Relaxed structures: I4/mmm OsAl2(001) on Fm-3m SrSe(100)

2 cells of OsAl2(001) on 1 of SrSe(100), with [110] along [011]; the film is strained by −0.8% and −0.8% in the plane and +0.9% along its normal. The learned potential PET-MAD placed the film on the substrate, for up to three pairs of terminations. DFT then relaxed up to 6 Å on each side of the interface, with the rest of the substrate held and the rest of the film rigid, and the same atoms of each slab alone.

The interface (24 Al, 12 Os, 6 Se and 6 Sr atoms), relaxed in r2SCAN+rVV10:
48
Lattice="4.4203 0 0 0 4.4203 0 0 0 56" pbc="T T F"
Se 0.001 0.004 7.012
Sr 2.212 2.214 7.093
Sr 0.005 0.005 10.131
Se 2.211 2.214 10.156
Se 0 0 13.267
Sr 2.21 2.21 13.267
Sr 0 0 16.392
Se 2.21 2.21 16.392
Se 4.414 0 19.479
Sr 2.204 2.209 19.518
Sr 4.41 4.414 22.529
Se 2.199 2.207 22.704
Al 2.195 2.219 25.474
Al 4.404 0.011 25.642
Os 2.194 0.01 26.973
Os 4.404 2.22 26.973
Al 2.194 2.22 28.236
Al 4.404 0.01 28.261
Al 2.194 0.01 29.729
Al 4.404 2.22 29.729
Os 4.405 0.01 31.078
Os 2.194 2.22 31.078
Al 2.194 0.009 32.421
Al 4.404 2.219 32.421
Al 4.404 0.01 33.912
Al 2.194 2.22 33.912
Os 2.194 0.01 35.257
Os 4.405 2.22 35.257
Al 4.404 0.009 36.6
Al 2.194 2.219 36.6
Al 2.194 0.01 38.091
Al 4.404 2.22 38.091
Os 4.405 0.01 39.436
Os 2.194 2.22 39.436
Al 2.194 0.009 40.78
Al 4.404 2.219 40.78
Al 4.404 0.01 42.27
Al 2.194 2.22 42.27
Os 2.194 0.01 43.615
Os 4.405 2.22 43.615
Al 4.405 0.009 44.923
Al 2.195 2.22 44.923
Al 2.197 0.01 46.421
Al 4.407 2.22 46.421
Os 4.408 0.009 47.745
Os 2.197 2.219 47.745
Al 2.199 0.01 49.074
Al 4.409 2.22 49.074

The strained slab of I4/mmm OsAl2(001) alone (24 Al and 12 Os atoms), relaxed in r2SCAN+rVV10:
36
Lattice="4.4203 0 0 0 4.4203 0 0 0 38.4" pbc="T T F"
Al 4.401 0.01 7.44
Al 2.191 2.22 7.44
Os 2.19 0.01 8.809
Os 4.401 2.22 8.808
Al 4.401 0.01 10.111
Al 2.19 2.22 10.111
Al 2.191 0.01 11.591
Al 4.401 2.22 11.591
Os 4.401 0.01 12.931
Os 2.191 2.22 12.931
Al 2.19 0.009 14.275
Al 4.4 2.219 14.275
Al 4.4 0.01 15.766
Al 2.19 2.22 15.766
Os 2.191 0.01 17.11
Os 4.401 2.22 17.11
Al 4.4 0.009 18.454
Al 2.19 2.219 18.454
Al 2.19 0.01 19.945
Al 4.4 2.22 19.945
Os 4.401 0.01 21.29
Os 2.191 2.22 21.29
Al 2.19 0.009 22.633
Al 4.4 2.219 22.633
Al 4.4 0.01 24.124
Al 2.19 2.22 24.124
Os 2.191 0.01 25.469
Os 4.401 2.22 25.469
Al 4.401 0.01 26.777
Al 2.191 2.22 26.777
Al 2.193 0.01 28.275
Al 4.403 2.22 28.275
Os 4.404 0.01 29.598
Os 2.194 2.22 29.598
Al 2.195 0.011 30.928
Al 4.405 2.221 30.928
